Relaxed crystal structures

Mg2TaVO6 (R3), relaxed in PBE:
{"group": "R3", "cell": {"a": 5.15, "c": 14.229}, "sites": [["Mg", "3a", 0, 0, 0.359], ["Mg", "3a", 0, 0, 0.6473], ["Ta", "3a", 0, 0, 0.1541], ["V", "3a", 0, 0, 0.8534], ["O", "9b", 0.3082, 0.0108, 0.2502], ["O", "9b", 0.6845, 0.9844, 0.7561]]}

Ca2TaVO6 (P21/c), relaxed in PBE:
{"group": "P2_1/n", "cell": {"a": 5.449, "b": 5.572, "c": 7.785, "beta": 90.16}, "sites": [["Ca", "4e", 0.9904, 0.0453, 0.2511], ["V", "2b", 0.5, 0, 0], ["Ta", "2c", 0, 0.5, 0], ["O", "4e", 0.0812, 0.477, 0.25], ["O", "4e", 0.7059, 0.2925, 0.0417], ["O", "4e", 0.706, 0.2913, 0.4564]]}
